Relaxed structures: Cu(111) on Ca-ended CaSnO3(010) (orthorhombic perovskite structure)

The metal film is strained to fit the substrate, and the learned potential PET-MAD placed it. DFT then relaxed the substrate's upper half and the film's two nearest planes, with the rest of the film rigid.

The substrate's slab alone (32 Ca, 96 O and 32 Sn atoms), relaxed in r2SCAN+rVV10:
160
Lattice="5.4976 5.6703 0 -10.9951 11.3406 0 0 0 33.5954" pbc="T T F"
O 1.015 3.944 5.5
O -3.767 6.779 5.5
O 1.731 6.779 5.5
O -4.482 9.614 5.5
O 1.015 9.614 5.5
O -9.265 12.449 5.5
O -3.767 12.449 5.5
O -4.482 15.284 5.5
Sn 2.649 2.864 5.933
Sn -5.401 5.699 5.933
Sn 0.097 5.699 5.933
Sn -2.848 8.534 5.933
Sn 2.649 8.534 5.933
Sn -10.898 11.37 5.933
Sn -5.401 11.37 5.933
Sn -2.848 14.205 5.933
O -1.174 1.606 6.255
O -1.578 4.441 6.255
O 3.92 4.441 6.255
O -6.671 7.276 6.255
O -1.174 7.276 6.255
O -7.075 10.112 6.255
O -1.578 10.112 6.255
O -6.672 12.947 6.255
Ca -0.117 3.124 7.794
Ca -2.634 5.959 7.794
Ca 2.863 5.959 7.794
Ca -5.614 8.794 7.794
Ca -0.117 8.794 7.794
Ca -8.132 11.629 7.794
Ca -2.634 11.629 7.794
Ca -5.614 14.465 7.794
O 2.163 2.62 7.878
O -4.914 5.455 7.878
O 0.584 5.455 7.878
O -3.335 8.29 7.878
O 2.163 8.29 7.878
O -10.412 11.125 7.878
O -4.914 11.125 7.878
O -3.335 13.961 7.878
O -1.101 1.672 9.361
O -1.65 4.507 9.361
O 3.848 4.507 9.361
O -6.598 7.342 9.361
O -1.101 7.342 9.361
O -7.147 10.178 9.361
O -1.65 10.178 9.361
O -6.598 13.013 9.361
Sn -0.001 5.661 9.84
Sn -2.749 8.496 9.84
Sn 2.748 8.496 9.84
Sn -5.498 11.331 9.84
Sn -0.001 11.331 9.84
Sn -8.247 14.166 9.84
Sn -2.749 14.166 9.84
Sn -5.498 17.002 9.84
O 1.094 3.978 10.271
O -3.844 6.813 10.271
O 1.653 6.813 10.271
O -4.403 9.649 10.271
O 1.094 9.649 10.271
O -9.342 12.484 10.271
O -3.844 12.484 10.271
O -4.403 15.319 10.271
Ca 0.078 2.528 11.799
O -2.176 3.053 11.799
Ca -2.827 5.364 11.799
Ca 2.671 5.364 11.799
O -0.573 5.888 11.799
O 4.925 5.888 11.799
Ca -5.42 8.199 11.799
Ca 0.078 8.199 11.799
O -7.674 8.723 11.799
O -2.176 8.723 11.799
Ca -8.324 11.034 11.799
Ca -2.827 11.034 11.799
O -6.07 11.559 11.799
O -0.573 11.559 11.799
Ca -5.42 13.869 11.799
O -7.674 14.394 11.799
O 1.083 3.971 13.341
O -3.832 6.806 13.341
O 1.665 6.806 13.341
O -4.414 9.641 13.341
O 1.083 9.641 13.341
O -9.33 12.476 13.341
O -3.832 12.476 13.341
O -4.415 15.312 13.341
Sn 0 -0.001 13.77
Sn 2.748 2.834 13.77
Sn -5.497 5.669 13.77
Sn 0 5.669 13.77
Sn -2.749 8.504 13.77
Sn 2.748 8.504 13.77
Sn -5.497 11.339 13.77
Sn -2.749 14.175 13.77
O -1.083 1.696 14.192
O -1.666 4.531 14.192
O 3.832 4.531 14.192
O -6.581 7.366 14.192
O -1.083 7.366 14.192
O -7.163 10.201 14.192
O -1.666 10.201 14.192
O -6.581 13.037 14.192
O 2.182 2.612 15.737
Ca -0.075 3.144 15.729
O -4.931 5.447 15.737
O 0.567 5.447 15.737
Ca -2.675 5.979 15.729
Ca 2.823 5.979 15.729
O -3.316 8.282 15.737
O 2.182 8.282 15.737
Ca -5.572 8.814 15.729
Ca -0.075 8.814 15.729
O -10.429 11.117 15.737
O -4.931 11.117 15.737
Ca -8.172 11.649 15.729
Ca -2.674 11.649 15.729
O -3.316 13.952 15.737
Ca -5.572 14.485 15.729
O -1.048 1.726 17.289
O -1.702 4.561 17.289
O 3.796 4.561 17.289
O -6.545 7.396 17.289
O -1.048 7.396 17.289
O -7.199 10.231 17.289
O -1.701 10.231 17.289
O -6.545 13.067 17.289
Sn 2.732 2.818 17.718
Sn -5.481 5.653 17.719
Sn 0.016 5.653 17.719
Sn -2.766 8.488 17.718
Sn 2.732 8.488 17.718
Sn -10.979 11.323 17.719
Sn -5.481 11.323 17.719
Sn -2.766 14.159 17.718
O 1.033 3.916 18.106
O -3.782 6.751 18.106
O 1.716 6.751 18.106
O -4.465 9.586 18.106
O 1.033 9.586 18.106
O -9.279 12.421 18.106
O -3.782 12.421 18.106
O -4.465 15.256 18.106
Ca -0.125 2.473 19.487
Ca -2.625 5.308 19.487
Ca 2.873 5.308 19.487
Ca -5.622 8.143 19.487
Ca -0.125 8.143 19.487
Ca -8.122 10.979 19.487
Ca -2.625 10.979 19.487
Ca -5.622 13.814 19.487
O -2.272 3.062 19.669
O -0.477 5.897 19.669
O 5.021 5.897 19.669
O -7.77 8.732 19.669
O -2.272 8.732 19.669
O -5.975 11.568 19.669
O -0.477 11.568 19.669
O -7.77 14.403 19.669

The strained film alone (84 Cu atoms), relaxed in r2SCAN+rVV10:
84
Lattice="5.4976 5.6703 0 -10.9951 11.3406 0 0 0 33.5954" pbc="T T F"
Cu -0.009 2.805 22.07
Cu -2.627 3.345 22.07
Cu 1.824 4.695 22.07
Cu -0.794 5.235 22.07
Cu -3.412 5.775 22.07
Cu -6.03 6.315 22.07
Cu 3.656 6.585 22.07
Cu 1.038 7.125 22.07
Cu -1.579 7.665 22.07
Cu -4.197 8.205 22.07
Cu -6.815 8.745 22.07
Cu 0.253 9.555 22.07
Cu -2.365 10.095 22.07
Cu -4.983 10.635 22.07
Cu -7.601 11.175 22.07
Cu -10.218 11.715 22.07
Cu -3.15 12.525 22.07
Cu -5.768 13.065 22.07
Cu -8.386 13.605 22.07
Cu -3.936 14.955 22.07
Cu -6.553 15.495 22.07
Cu 1.161 1.843 24.047
Cu -1.457 2.383 24.047
Cu 2.993 3.733 24.047
Cu 0.376 4.273 24.047
Cu -2.242 4.813 24.047
Cu -4.86 5.353 24.047
Cu 4.826 5.623 24.047
Cu 2.208 6.163 24.047
Cu -0.41 6.703 24.047
Cu -3.028 7.243 24.047
Cu -5.646 7.784 24.047
Cu 1.423 8.594 24.047
Cu -1.195 9.134 24.047
Cu -3.813 9.674 24.047
Cu -6.431 10.214 24.047
Cu -9.049 10.754 24.047
Cu -1.981 11.564 24.047
Cu -4.598 12.104 24.047
Cu -7.216 12.644 24.047
Cu -2.766 13.994 24.047
Cu -5.384 14.534 24.047
Cu -0.288 1.422 26.044
Cu 1.545 3.312 26.044
Cu -1.073 3.852 26.044
Cu -3.691 4.392 26.044
Cu 3.377 5.202 26.044
Cu 0.759 5.742 26.044
Cu -1.858 6.282 26.044
Cu -4.476 6.822 26.044
Cu -7.094 7.362 26.044
Cu 2.592 7.632 26.044
Cu -0.026 8.172 26.044
Cu -2.644 8.712 26.044
Cu -5.262 9.252 26.044
Cu -7.88 9.792 26.044
Cu -0.811 10.602 26.044
Cu -3.429 11.142 26.044
Cu -6.047 11.682 26.044
Cu -8.665 12.222 26.044
Cu -4.214 13.572 26.044
Cu -6.832 14.112 26.044
Cu -5 16.002 26.044
Cu 0.061 2.862 28.1
Cu -2.557 3.402 28.1
Cu 1.894 4.752 28.1
Cu -0.724 5.292 28.1
Cu -3.342 5.832 28.1
Cu -5.96 6.372 28.1
Cu 3.726 6.642 28.1
Cu 1.109 7.182 28.1
Cu -1.509 7.722 28.1
Cu -4.127 8.262 28.1
Cu -6.745 8.802 28.1
Cu 0.323 9.612 28.1
Cu -2.295 10.152 28.1
Cu -4.913 10.692 28.1
Cu -7.53 11.232 28.1
Cu -10.148 11.772 28.1
Cu -3.08 12.582 28.1
Cu -5.698 13.122 28.1
Cu -8.316 13.662 28.1
Cu -3.865 15.012 28.1
Cu -6.483 15.552 28.1
